Relaxed structures: amorphous Ge34Se46Te20

A learned potential made each cell by melting and quenching, and DFT then relaxed it at 0 K.

A cell of the glass, with its volume free (Ge34Se46Te20), relaxed in r2SCAN+rVV10:
100
Lattice="14.5888 0 0 0 14.5888 0 0 0 14.5888" pbc="T T T"
Te 10.463 7.42 0.026
Ge 3.054 9.348 0.016
Ge 5.184 1.516 0.141
Se 11.934 10.455 0.132
Te 13.691 14.536 0.129
Ge 8.783 3.177 0.408
Se 12.53 4.418 0.394
Se 3.333 6.979 0.56
Se 9.682 14.583 0.915
Se 1.194 2.439 1.281
Ge 0.162 4.579 1.362
Se 4.73 10.312 1.619
Te 1.052 11.028 1.604
Ge 11.815 14.444 1.883
Ge 13.073 10.877 2.123
Ge 12.198 6.319 2.274
Se 4.626 0.89 2.378
Te 8.568 10.149 2.398
Se 5.989 6.929 2.988
Te 11.443 1.96 3.357
Se 12.108 12.632 3.401
Se 14.201 5.389 3.48
Ge 4.816 8.914 3.523
Te 12.591 8.86 3.824
Te 10.121 5.362 3.919
Se 6.835 13.395 4.006
Ge 4.738 2.493 4.079
Se 3.26 4.33 4.067
Ge 1.808 10.748 4.098
Se 0.555 0.752 4.341
Se 6.812 3.6 4.321
Ge 10.121 9.532 4.339
Se 2.612 8.525 4.405
Ge 7.511 11.212 4.553
Ge 5.29 5.447 4.727
Se 3.164 12.635 4.655
Ge 13.062 1.399 5.291
Se 9.35 7.337 5.335
Se 5.753 9.919 5.472
Te 14.35 11.303 5.611
Ge 1.211 13.502 5.714
Se 4.186 1.073 5.92
Se 9.384 10.976 6.069
Ge 6.098 14.213 6.156
Se 12.015 14.229 6.463
Se 12.866 3.392 6.567
Te 0.642 6.889 6.809
Se 5.215 6.239 6.899
Te 7.945 1.187 7.177
Te 10.841 7.483 7.501
Te 7.517 4.808 7.749
Ge 13.941 9.26 7.799
Te 5.225 12.418 7.821
Ge 2.801 8.222 8.108
Te 1.32 14.287 8.187
Ge 13.349 14.003 8.416
Se 12.281 11.823 8.551
Ge 13.73 2.923 8.743
Se 1.492 3.321 8.687
Ge 8.627 6.906 8.793
Se 1.39 10.284 8.802
Te 9.904 3.521 8.9
Ge 0.66 5.539 9.014
Se 7.313 8.848 8.98
Se 8.585 14.159 9.03
Se 13.074 4.947 9.829
Ge 6.358 13.685 9.791
Se 12.808 1.106 10.01
Te 5.038 1.31 10.34
Se 2.187 6.869 10.286
Se 13.225 8.45 10.35
Se 4.237 9.548 10.525
Ge 12.44 10.686 10.661
Se 5.509 5.894 10.926
Ge 6.092 8.195 10.916
Se 9.517 6.35 11.027
Se 2.924 12.489 11.034
Te 8.407 2.612 11.085
Ge 1.08 9.105 11.068
Te 9.911 10.575 11.125
Se 6.786 12.266 11.586
Ge 7.501 5.035 11.923
Se 13.838 12.108 11.92
Ge 3.453 14.576 11.927
Se 1.371 1.116 12.106
Ge 4.616 11.255 12.381
Ge 9.326 8.359 12.509
Se 1.071 4.693 12.556
Te 10.508 3.015 12.875
Se 7.04 8.802 13.022
Ge 12.527 6.25 13.158
Te 9.767 13.157 13.298
Ge 1.99 2.818 13.637
Se 4.263 3.453 13.738
Ge 12.3 12.607 13.688
Se 7.367 1.401 13.868
Se 4.155 14.045 14.11
Se 7.363 5.138 14.212
Se 14.238 7.855 14.159
Ge 1.239 6.175 14.437

A cell of the glass, with its volume free (Ge34Se46Te20), relaxed in r2SCAN+rVV10:
100
Lattice="14.757 0 0 0 14.757 0 0 0 14.757" pbc="T T T"
Te 12.018 7.628 0.084
Ge 3.041 13.562 0.549
Se 12.259 14.642 0.521
Ge 0.72 7.833 0.635
Se 5.33 4.268 1.007
Se 3.177 7.504 1.006
Ge 1.57 11.533 0.98
Se 8.753 12.671 0.962
Se 8.475 5.806 1.1
Se 5.092 12.377 1.11
Ge 6.843 14.023 1.057
Ge 3.144 5.15 1.178
Se 14 11.242 1.387
Te 2.927 1.138 1.679
Se 11.705 3.784 1.882
Ge 0.125 5.788 2.501
Ge 10.071 5.297 2.801
Ge 12.16 14.112 2.881
Se 6.757 0.635 2.995
Se 2.189 4.591 3.234
Te 2.62 10.744 3.198
Se 11.424 11.863 3.347
Ge 9.283 12.948 3.284
Te 14.529 0.136 3.442
Ge 4.462 0.614 3.72
Te 13.403 3.995 3.714
Te 10.096 0.625 3.753
Se 11.021 7.254 3.789
Ge 2.588 8.08 3.765
Se 0 7.846 3.983
Te 6.515 8.059 4.354
Te 7.253 12.265 4.719
Te 9.003 4.243 4.928
Se 4.691 2.605 4.987
Te 3.499 13.413 5.183
Te 8.205 9.853 5.686
Ge 10.457 6.174 5.842
Ge 14.533 0.183 6.051
Se 1.241 2.072 6.246
Te 5.163 6.714 6.301
Ge 14.111 7.469 6.331
Ge 3.113 8.385 6.316
Se 12.667 9.271 6.767
Te 0.087 12.445 6.757
Se 10.552 12.273 6.897
Ge 4.999 1.681 7.142
Te 12.651 5.407 7.12
Se 12.557 0.71 7.239
Se 3.914 10.433 7.379
Se 9.362 7.41 7.496
Se 4.007 14.317 7.548
Se 7.324 1.589 7.618
Ge 12.579 13.146 7.792
Te 1.394 7.114 7.873
Se 7.032 12.494 8.385
Ge 1.766 2.446 8.543
Se 4.011 3.243 8.628
Ge 11.6 7.831 8.589
Ge 9.359 12.321 8.949
Ge 7.225 14.689 9.336
Se 0.597 4.199 9.7
Se 6.514 6.215 9.729
Ge 3.732 10.047 9.691
Se 9.635 4.017 9.772
Se 1.184 0.654 9.999
Te 10.074 10.022 10.094
Se 12.713 13.216 10.192
Se 2.299 11.832 10.33
Te 9.565 14.474 10.402
Se 5.251 0.394 10.572
Se 3.222 7.887 10.587
Te 6.321 10.152 10.575
Se 12.4 1.842 10.882
Ge 14.703 2.39 11.093
Ge 8.194 5.321 11.146
Ge 12.166 11.118 11.189
Ge 11.437 3.97 11.335
Se 12.928 5.738 11.316
Ge 5.51 7.707 11.278
Se 13.998 9.605 11.414
Se 3.647 4.327 12.12
Se 9.303 7.126 12.193
Ge 0.905 11.158 12.157
Se 7.307 3.668 12.592
Ge 5.389 13.912 12.592
Se 0.035 13.24 12.971
Se 3.084 14.235 13.041
Se 0.776 6.599 13.218
Te 5.883 11.358 13.154
Se 11.193 11.626 13.288
Ge 5.503 4.88 13.483
Se 10.707 3.783 13.597
Se 5.864 7.237 13.552
Te 0.391 2.55 13.697
Ge 1.99 4.599 13.791
Ge 13.302 5.364 13.804
Se 6.74 0.612 13.886
Se 2.161 10.08 13.886
Ge 10.121 6.069 14.157
Ge 13.033 12.584 14.437

A cell of the glass, with its volume free (Ge34Se46Te20), relaxed in r2SCAN+rVV10:
100
Lattice="14.6502 0 0 0 14.6502 0 0 0 14.6502" pbc="T T T"
Se 5.278 7.927 0.139
Se 13.652 3.928 0.287
Ge 4.344 5.732 0.262
Ge 4.316 12.482 0.324
Se 0.536 12.57 0.42
Ge 14.035 1.657 0.632
Se 12.247 0.063 0.934
Se 6.605 12.119 0.935
Se 5.962 4.142 1.005
Ge 11.479 4.386 1.329
Se 2.346 5.464 1.468
Ge 11.152 8.123 1.686
Se 8.753 8.072 1.891
Te 12.278 10.467 1.856
Se 1.957 9.428 2.072
Ge 0.767 7.244 2.178
Se 3.414 12.661 2.516
Se 0.533 1.164 2.631
Te 9.746 13.052 2.896
Ge 5.681 12.328 3.116
Se 11.408 2.688 3.177
Ge 6.193 4.976 3.205
Se 5.648 7.278 3.479
Se 11.674 6.779 3.609
Se 8.514 4.499 3.665
Ge 9.289 6.707 3.779
Ge 13.599 2.379 3.966
Se 11.853 13.531 4.298
Se 6.122 14.315 4.334
Ge 8.667 10.297 4.401
Se 6.199 10.437 4.406
Se 0.012 4.433 4.459
Te 0.663 11.449 4.857
Ge 8.368 13.957 4.905
Te 1.651 7.502 4.95
Te 4.653 4 5.054
Ge 4.056 6.543 5.186
Se 3.147 11.024 5.241
Se 9.026 1.515 5.403
Te 12.381 9.673 5.515
Te 8.286 7.877 5.939
Se 13.52 1.041 5.954
Ge 11.506 12.055 6.174
Se 11.445 4.578 6.357
Ge 13.875 4.78 6.706
Te 8.909 12.059 6.737
Ge 14.517 7.187 7.145
Se 2.369 2.694 7.161
Te 10.708 8.379 7.261
Ge 3.383 9.877 7.341
Ge 14.622 2.546 7.428
Ge 0.534 12.027 7.388
Te 4.617 7.581 7.507
Se 2.052 13.828 7.649
Ge 8.277 1.645 7.655
Se 8.113 3.981 8.115
Se 4.939 11.491 8.175
Te 12.842 12.634 8.339
Te 6.436 0.006 8.362
Ge 10.502 3.895 8.364
Se 1.341 10.048 8.569
Te 10.653 1.186 8.706
Se 4.862 4.363 9.303
Se 7.95 9.47 9.29
Ge 2.759 3.259 9.438
Te 1.199 6.92 9.424
Te 14.046 1.555 9.76
Ge 1.47 14.606 9.817
Ge 5.938 10.517 10.071
Se 0.862 4.517 10.249
Ge 7.626 13.837 10.578
Se 3.243 1.265 10.675
Te 11.799 9.036 10.681
Te 9.976 12.647 10.65
Te 11.086 4.573 10.806
Se 4.641 8.791 11.029
Ge 9.417 10.124 11.036
Ge 10.196 2.139 11.186
Se 1.22 12.762 11.281
Ge 5.592 4.408 11.58
Se 6.008 12.402 11.563
Te 7.625 5.973 11.801
Ge 8.038 1.141 12.07
Se 11.851 0.862 12.225
Se 6.035 2.283 12.61
Ge 6.298 8.029 12.64
Se 3.631 5.063 12.729
Se 0.392 9.037 12.979
Ge 12.647 9.095 13.167
Se 0.685 1.415 13.315
Te 8.267 9.631 13.316
Ge 1.585 13.89 13.373
Se 3.521 10.796 13.513
Se 3.855 14.488 13.847
Se 8.579 14.536 14.032
Se 11.679 11.054 14.088
Ge 10.626 1.102 14.238
Se 11.856 7.107 14.315
Se 9.842 3.29 14.389
Ge 1.463 10.396 14.645

A cell of the glass, with its volume free (Ge34Se46Te20), relaxed in r2SCAN+rVV10:
100
Lattice="14.6149 0 0 0 14.6149 0 0 0 14.6149" pbc="T T T"
Ge 4.467 3.496 0.121
Ge 12.303 5.423 0.148
Se 8.832 2.123 0.273
Te 11.913 7.975 0.33
Te 7.286 12.789 0.262
Ge 13.564 13.565 0.461
Ge 10.268 0.327 0.812
Se 1.289 13.342 0.783
Ge 2.183 8.307 0.91
Se 4.545 8.08 1
Se 12.578 1.016 1.063
Se 6.426 4.354 1.078
Ge 0.639 11.045 1.091
Se 12.914 11.497 1.438
Se 1.11 6.256 1.506
Se 2.865 3.006 1.781
Se 11.561 4.278 2.115
Se 8.628 6.684 2.403
Se 9.743 10.426 2.448
Se 5.944 0.773 2.532
Ge 8.233 12.227 2.66
Se 12.326 8.024 2.825
Se 1.717 9.738 2.762
Ge 6.091 3.142 3.156
Ge 10.814 6.224 3.239
Te 9.992 14.043 3.28
Ge 8.582 8.713 3.599
Ge 3.782 3.827 3.895
Se 3.67 6.235 3.888
Se 4.34 12.249 3.946
Se 6.31 9.23 3.982
Ge 4.359 14.612 4.15
Se 2.124 0.501 4.178
Se 0.273 3.511 4.425
Ge 6.559 11.569 4.381
Te 8.275 3.196 4.491
Ge 7.792 0.589 5.088
Se 13.385 14.514 5.133
Ge 2.308 2.595 5.635
Se 10.658 6.027 5.609
Te 10.074 8.503 5.748
Se 0.634 10.774 5.811
Se 11.443 11.534 5.765
Ge 13.68 2.161 5.871
Se 5.28 0.994 6.18
Se 6.224 5.457 6.205
Ge 4.12 6.571 6.205
Se 11.459 2.885 6.384
Te 0.611 6.978 6.44
Se 4.09 8.961 6.642
Ge 12.008 13.626 6.828
Te 7.265 11.952 6.865
Ge 13.259 10.665 7.033
Ge 1.798 9.174 7.224
Se 8.451 1.225 7.548
Se 2.387 5.575 7.552
Se 3.212 12.828 7.623
Ge 5.411 13.661 7.584
Se 0.03 2.116 8.064
Ge 10.298 0.091 8.334
Se 12.921 8.643 8.254
Ge 12.461 2.936 8.536
Ge 6.933 5.935 8.453
Se 7.691 8.129 8.506
Se 13.394 12.586 8.643
Te 10.654 9.394 9.237
Se 12.525 5.188 9.271
Ge 5.381 3.026 9.357
Te 8.749 4.447 9.662
Se 4.957 5.925 9.73
Te 1.445 10.022 9.701
Te 6.234 0.221 9.791
Ge 3.291 11.891 9.831
Se 9.632 13.029 9.932
Se 11.323 1.461 10.014
Ge 11.572 11.66 10.044
Se 3.122 2.52 10.241
Ge 6.143 8.09 10.564
Te 5.648 11.215 10.653
Ge 3.976 0.571 11.19
Se 2.352 13.448 11.434
Ge 13.088 4.667 11.51
Te 6.986 3.521 11.614
Te 14.023 2.24 11.776
Se 0.132 6.255 12.134
Se 3.766 8.41 12.07
Te 12.742 11.128 12.267
Ge 7.88 1.101 12.832
Se 11.08 4.89 12.781
Se 12.889 13.648 12.772
Te 7.418 6.968 12.968
Se 3.625 4.947 13.087
Ge 4.797 10.464 13.179
Ge 4.847 6.931 13.546
Te 5.067 1.062 13.631
Te 7.446 9.672 13.691
Se 1.219 9.67 13.826
Te 9.887 12.866 13.891
Te 0.935 2.716 14.064
Ge 0.092 5.206 14.275

A cell of the glass, with its volume free (Ge34Se46Te20), relaxed in r2SCAN+rVV10:
100
Lattice="14.5258 0 0 0 14.5258 0 0 0 14.5258" pbc="T T T"
Se 7.527 10.507 0.14
Te 14.505 9.415 0.227
Se 9.513 1.616 0.694
Ge 11.917 1.644 0.766
Te 10.931 8.281 1.119
Se 1.367 2.812 1.214
Te 2.555 9.103 1.333
Se 12.114 3.937 1.381
Se 6.232 4.028 1.527
Ge 4.51 5.682 1.46
Se 5.852 7.643 1.457
Ge 11.927 12.628 1.574
Ge 7.619 5.992 1.691
Ge 8.709 14.174 1.795
Se 14.282 6.472 2.263
Se 12.858 0.194 2.398
Ge 14.258 4.1 2.381
Te 5.092 12.806 2.537
Te 13.235 10.555 2.556
Se 9.977 12.585 2.99
Ge 1.828 7.306 3.123
Ge 1.536 1.71 3.336
Se 1.285 13.88 3.395
Se 3.361 5.532 3.522
Te 7.017 0.235 3.613
Ge 10.081 7.889 3.575
Se 8.444 9.614 3.739
Te 8.909 5.625 3.916
Se 3.767 1.911 4.09
Ge 3.543 14.047 4.133
Te 9.477 2.094 4.34
Se 3.254 10.355 4.353
Se 14.427 3.009 4.506
Ge 11.206 14.135 5.035
Te 1.488 8.699 5.315
Te 11.977 8.319 5.353
Se 11.73 11.506 5.466
Se 12.431 5.788 5.78
Se 5.71 7.759 5.912
Ge 7.5 9.332 5.866
Se 6.678 11.526 6.174
Ge 4.327 11.258 6.291
Se 3.822 13.565 6.441
Se 13.495 0.128 6.531
Ge 8.727 1.611 6.73
Se 6.34 1.959 6.834
Ge 13.261 12.321 6.998
Te 2.181 4.242 7.174
Se 9.656 13.969 7.243
Se 2.617 1.758 7.556
Se 9.145 9.129 7.609
Se 0.665 11.165 7.566
Se 9.913 3.17 8.095
Ge 12.696 6.071 8.099
Ge 6.084 7.269 8.207
Se 7.606 5.424 8.319
Ge 11.781 0.428 8.502
Se 3.747 10.546 8.489
Ge 6.196 3.545 8.618
Se 14.404 7.625 8.66
Ge 3.914 4.533 9.047
Se 13.236 3.975 9.087
Ge 7.361 9.103 9.186
Se 6.385 13.443 9.153
Se 12.408 12.575 9.27
Se 10.832 6.706 9.451
Ge 5.851 11.093 9.465
Ge 0.491 12.805 9.515
Te 3.896 7.062 9.608
Ge 2.163 1.543 9.913
Ge 9.234 2.477 10.266
Se 14.433 1.26 10.472
Se 6.885 2.237 10.527
Ge 11.886 5.019 10.761
Se 9.956 0.291 10.87
Se 2.757 3.672 10.97
Ge 13.965 7.865 11.009
Ge 7.916 13.576 10.962
Se 9.011 11.468 11.08
Te 3.662 14.321 11.158
Se 7.877 8.14 11.353
Ge 0.238 11.188 11.577
Se 5.152 10.848 11.744
Te 1.679 8.913 11.818
Te 12.44 9.767 11.883
Se 10.233 3.825 11.963
Se 6.35 5.12 12.234
Se 13.403 5.941 12.348
Ge 7.362 10.261 12.334
Ge 5.076 7.145 12.5
Ge 0.233 2.293 12.742
Ge 4.667 3.532 13.016
Se 6.901 14.054 13.044
Se 12.74 0.991 13.196
Te 2.206 0.278 13.474
Te 10.925 12.498 13.683
Te 2.985 5.609 13.879
Te 0.882 12.244 13.973
Te 9.323 6.396 14.312
Ge 8.381 12.739 14.385

A cell of the glass, with its volume free (Ge34Se46Te20), relaxed in r2SCAN+rVV10:
100
Lattice="14.555 0 0 0 14.555 0 0 0 14.555" pbc="T T T"
Se 14.488 9.03 0.007
Se 1.298 5.28 0.092
Te 9.314 13.029 0.103
Se 5.306 5.577 0.528
Ge 3.125 1.567 0.742
Se 4.979 14.361 1.046
Se 12.594 6.099 1.107
Se 1.278 14.335 1.152
Se 8.943 4.959 1.361
Ge 4.22 12.161 1.515
Ge 13.684 1.06 1.565
Te 6.324 10.675 2.022
Ge 1.98 6.244 2.127
Te 9.359 0.331 2.171
Te 3.506 8.355 2.325
Se 0.047 2.965 2.729
Ge 5.366 4.947 2.829
Te 12.389 9.958 2.844
Se 6.674 2.932 2.96
Ge 11.992 14.155 3.135
Ge 12.45 7.272 3.161
Se 3.065 4.451 3.259
Ge 0.81 9.409 3.399
Se 2.808 11.811 3.448
Ge 1.994 14.047 3.482
Te 4.102 1.037 3.736
Se 0.234 6.8 3.844
Se 6.175 6.792 4.146
Se 8.762 9.253 4.109
Ge 8.438 13.638 4.398
Se 11.557 1.58 4.573
Te 10.84 5.814 4.644
Te 6.329 12.283 4.567
Ge 13.87 1.906 4.707
Ge 10.671 10.462 4.8
Se 0.061 14.135 4.853
Ge 6.737 2.585 5.355
Se 10.445 12.722 5.481
Se 0.788 9.989 5.737
Ge 9.664 7.822 5.805
Se 8.277 0.858 6
Se 4.585 9.554 5.969
Te 4.257 2.612 6.143
Se 0.103 3.386 6.379
Se 8.113 4.187 6.385
Ge 2.723 5.992 6.403
Ge 6.611 6.022 6.367
Ge 2.486 8.554 6.746
Se 11.275 9.286 6.788
Se 3.548 13.358 6.842
Se 8.022 7.586 7.45
Ge 4.151 11.086 7.753
Te 13.693 6.891 7.895
Te 4.783 5.848 8.13
Se 0.063 12.602 8.084
Se 12.27 0.814 8.241
Ge 14.199 2.262 8.436
Te 6.688 12.182 8.397
Ge 2.05 13.7 8.629
Te 1.376 5.45 8.679
Se 1.899 1.587 9.061
Te 2.454 9.536 9.27
Se 9.535 3.482 9.498
Ge 12.827 12.928 9.743
Te 5.785 1.396 9.756
Ge 0.102 8.262 9.913
Ge 11.436 2.157 10.061
Se 13.347 3.557 10.248
Se 10.451 7.104 10.185
Ge 5.351 13.485 10.28
Se 3.11 12.73 10.534
Ge 7.379 11.02 10.65
Se 6.906 8.711 10.845
Te 12.932 10.088 10.895
Se 9.746 10.919 10.933
Ge 9.624 5.122 11.231
Se 14.332 14.027 11.381
Ge 9.222 8.646 11.5
Se 14.203 6.544 11.641
Ge 1.762 2.678 11.688
Se 3.766 4.192 11.66
Se 10.586 0.769 11.784
Ge 4.969 2.235 12.081
Se 7.452 5.671 12.089
Se 6.29 12.455 12.215
Se 3.152 7.904 12.55
Se 3.146 0.803 12.748
Te 0.244 10.864 12.802
Ge 12.619 0.114 12.853
Se 11.084 4.445 12.937
Ge 1.012 7.273 13.364
Te 6.966 2.056 13.796
Se 13.5 2.043 13.948
Te 9.938 8.601 13.993
Se 3.078 11.41 14.129
Ge 7.294 4.588 14.234
Se 6.232 9.286 14.238
Te 11.994 12.571 14.328
Ge 3.922 9.192 14.36
Ge 10.498 6.126 14.547
